Relaxed surfaces of Y12AuTa3O28 (P2)

Miller indices refer to the conventional cell with roughly a = 7.4 Å, b = 7.5 Å, c = 10.5 Å, beta = 90.3°. A slab's termination, or an adsorbate's site, needn't be the most stable one. Unless it was free, the lattice is the bulk crystal's, which may come from another functional.

A (10-1) slab (2 Au, 56 O, 6 Ta and 24 Y atoms), relaxed in r2SCAN with the first 38 atoms held:
88
Lattice="7.4864 0 0 0 12.8363 0 0 0 26.624" pbc="T T F"
O 3.551 6.306 11.119
O 7.29 12.809 11.089
O 1.337 9.714 11.203
O 5.936 9.833 11.259
Y 1.803 11.883 11.666
Y 5.292 11.943 11.728
Y 0.028 2.138 11.801
Ta 3.557 2.138 11.801
Y 3.318 8.556 11.801
Ta 7.277 8.556 11.801
Y 1.803 5.229 11.935
Y 5.292 5.169 11.874
O 5.936 7.279 12.342
O 1.337 7.398 12.398
O 7.29 4.303 12.512
O 3.551 10.806 12.482
O 2.027 1.197 12.7
O 4.89 1.21 12.823
O 3.541 3.823 12.909
O 7.29 9.058 13.715
O 1.173 11.626 13.826
O 5.761 11.641 13.939
O 3.544 8.509 14.102
O 7.286 1.999 14.154
O 5.078 5.433 14.23
O 2.024 5.458 14.272
Y 5.54 7.608 14.695
Au 3.548 4.275 14.833
Y 7.249 4.275 14.833
Y 1.554 7.651 14.769
Y 3.771 10.694 14.833
Ta 7.305 10.694 14.833
Y 1.554 0.9 14.897
Y 5.54 0.943 14.971
O 2.024 3.093 15.394
O 5.078 3.118 15.436
O 7.286 6.552 15.512
O 3.544 0.042 15.564
O 7.305 4.645 7.645
O 1.317 7.382 7.889
O 2.148 1.28 8.049
O 5.704 7.385 7.967
O 5.097 1.194 8.071
O 3.557 4.359 8.26
O 7.294 10.613 8.274
Y 5.535 3.419 8.648
Ta 7.323 6.344 8.557
Y 1.576 3.49 8.696
Au 3.566 0.169 8.794
Y 3.799 6.43 8.917
Y 1.489 9.412 8.932
Y 7.21 12.817 8.86
Y 5.618 9.455 9.013
O 1.99 11.778 9.295
O 7.316 2.226 9.437
O 5.089 11.741 9.358
O 3.555 8.711 9.538
O 5.794 5.461 9.705
O 1.114 5.479 9.803
O 7.291 8.045 9.909
O 3.543 0.365 10.788
O 4.932 3.001 10.784
O 2.044 3.053 10.881
O 5.744 9.767 15.717
O 1.132 9.817 15.89
O 7.158 12.43 15.993
O 3.535 4.716 16.755
O 4.809 7.371 16.79
O 2.026 7.384 16.937
O 7.338 4.178 17.084
O 1.434 1.048 17.16
O 3.466 10.561 17.168
Y 1.895 3.298 17.629
Y 0.061 6.397 17.714
Y 5.321 3.457 17.811
Y 3.251 12.762 17.799
Y 5.279 9.382 17.877
Ta 7.33 12.76 17.935
Y 1.756 9.399 18.013
Ta 3.572 6.504 18.055
O 3.674 2.091 18.239
O 5.822 11.674 18.272
O 6.604 1.573 18.368
O 7.251 8.494 18.371
O 1.997 5.438 18.663
O 5.072 5.487 18.735
O 1.292 11.736 18.681
O 3.544 8.188 18.983

A (101) slab (2 Au, 56 O, 6 Ta and 24 Y atoms), relaxed in r2SCAN with the first 39 atoms held:
88
Lattice="7.4864 0 0 0 12.8644 0 0 0 26.5563" pbc="T T F"
O 5.078 3.322 10.896
O 7.29 6.473 11.04
O 3.551 0.098 11.11
O 1.173 9.448 11.243
O 5.761 9.549 11.191
Y 5.292 7.364 11.643
Y 1.803 7.326 11.721
Au 3.548 4.276 11.787
Y 7.249 4.276 11.787
Y 3.771 10.708 11.787
Ta 7.305 10.708 11.787
Y 1.803 1.225 11.853
Y 5.292 1.188 11.931
O 1.173 11.968 12.331
O 5.761 11.867 12.383
O 7.29 2.079 12.534
O 3.551 8.454 12.464
O 2.024 5.199 12.715
O 5.078 5.23 12.678
O 3.541 2.613 12.855
O 7.29 10.199 13.702
O 5.936 7.625 13.789
O 1.337 7.612 13.92
O 3.544 10.746 14.09
O 2.027 0.967 14.226
O 7.286 4.394 14.159
O 4.89 0.856 14.278
Y 5.54 11.606 14.743
Y 1.554 11.662 14.677
Y 0.028 2.129 14.813
Ta 3.557 2.129 14.813
Y 3.318 8.561 14.813
Ta 7.277 8.561 14.813
Y 1.554 5.46 14.949
Y 5.54 5.516 14.883
O 4.89 3.401 15.347
O 2.027 3.29 15.4
O 3.544 6.376 15.535
O 7.286 12.728 15.466
O 7.296 1.766 7.645
O 5.729 11.939 7.894
O 2.041 5.323 7.958
O 1.363 11.881 7.952
O 3.568 2.073 8.263
O 4.954 5.183 8.355
O 4.34 7.929 8.389
O 7.189 8.562 8.382
Ta 7.261 0.066 8.557
Y 1.584 2.973 8.649
Y 5.545 2.951 8.728
Ta 3.501 6.304 8.73
Y 0.108 6.371 8.825
Y 5.525 9.893 8.826
Y 3.293 12.837 8.907
Y 1.441 9.763 9.027
O 7.349 4.161 9.431
O 1.934 7.49 9.446
O 3.496 10.596 9.554
O 1.324 0.953 9.683
O 6.027 0.961 9.832
O 7.282 11.23 9.894
O 3.609 6.002 10.695
O 2.015 3.372 10.866
O 1.348 9.487 15.697
O 5.955 9.445 15.859
O 7.424 6.82 15.976
O 3.529 1.66 16.747
O 2.069 11.88 16.847
O 5.068 11.876 16.915
O 7.242 2.268 17.02
O 5.66 5.372 17.136
O 3.628 8.676 17.144
Y 5.207 3.101 17.601
Y 7.229 12.858 17.71
Y 1.743 2.983 17.83
Y 3.835 6.499 17.773
Ta 7.24 6.474 17.932
Y 1.805 9.855 17.882
Au 3.547 12.818 17.85
Y 5.325 9.871 18.005
O 3.416 4.316 18.184
O 1.305 7.513 18.248
O 0.429 4.815 18.427
O 7.315 10.732 18.353
O 1.875 0.913 18.629
O 5.19 0.985 18.603
O 5.811 7.51 18.674
O 3.546 11.067 18.861

A (011) slab (2 Au, 56 O, 6 Ta and 24 Y atoms), relaxed in r2SCAN with the first 38 atoms held:
88
Lattice="7.4204 0 0 0.0244 12.8885 0 0 0 27.3847" pbc="T T F"
O 0.305 10.963 11.432
Y 1.893 2.976 11.748
Y 5.601 3.402 11.749
Au 7.42 6.409 11.747
Y 5.613 9.848 11.741
Ta 7.433 12.845 11.735
Ta 3.71 6.415 11.754
Y 1.904 9.405 11.753
Ta 3.722 12.861 11.758
O 3.984 1.853 12.081
O 4.011 8.285 12.057
O 5.579 12.289 12.148
O 7.229 1.906 12.245
O 5.587 5.804 12.171
O 7.246 8.351 12.241
O 3.41 6.092 13.622
O 3.437 12.556 13.641
O 0.174 6.245 13.744
O 0.191 12.693 13.744
O 5.554 9.776 13.936
O 1.842 3.248 13.999
O 5.555 3.319 13.956
O 1.881 9.69 14.003
Y 7.408 2.006 14.607
Y 5.516 5.44 14.582
Y 5.527 11.875 14.594
Y 7.42 8.559 14.76
Y 3.698 2.269 14.976
Y 1.807 5.285 14.997
Y 3.71 8.713 14.976
Y 1.819 11.738 14.998
O 1.841 0.963 15.637
O 5.554 1.027 15.584
O 1.866 7.384 15.643
O 5.539 7.476 15.583
O 3.883 4.475 15.846
O 3.904 10.922 15.856
O 7.197 10.923 15.851
O 0.04 8.43 7.744
O 0.027 2.019 7.787
O 5.583 5.29 7.913
O 5.602 11.734 7.894
O 1.82 5.312 8.097
O 1.801 11.773 8.112
Y 5.654 0.986 8.466
Y 5.69 7.4 8.52
Y 7.418 10.475 8.54
Y 7.414 4.095 8.655
Y 1.574 0.898 8.887
Y 1.633 7.333 8.868
Y 3.704 4.49 8.958
Y 3.712 10.954 8.961
O 2.058 2.921 9.526
O 5.431 3.019 9.53
O 2.042 9.39 9.505
O 5.496 9.482 9.534
O 3.868 0.214 9.719
O 3.872 6.668 9.723
O 7.181 6.591 9.807
O 7.071 0.245 9.878
O 0.228 4.463 11.222
O 1.825 0.505 11.349
O 3.503 4.509 11.279
O 1.824 7.003 11.312
O 3.52 10.943 11.274
O 7.116 4.45 15.855
O 3.631 2.285 17.21
O 3.644 8.733 17.185
O 1.793 5.008 17.304
O 1.817 11.457 17.293
O 0.203 8.818 17.355
Ta 7.357 4.37 17.684
Y 1.952 0.922 17.82
Y 5.564 1.319 17.804
O 0.317 2.468 17.793
Y 1.96 7.393 17.802
Y 5.574 7.748 17.801
Au 7.401 10.794 17.812
Ta 3.646 4.298 17.945
Ta 3.686 10.708 17.927
O 5.568 3.796 18.252
O 3.954 6.208 18.307
O 7.142 6.18 18.321
O 4.008 12.614 18.282
O 7.22 12.704 18.276
O 5.585 10.139 18.385
O 2.714 9.943 19.246
O 2.778 3.567 19.323
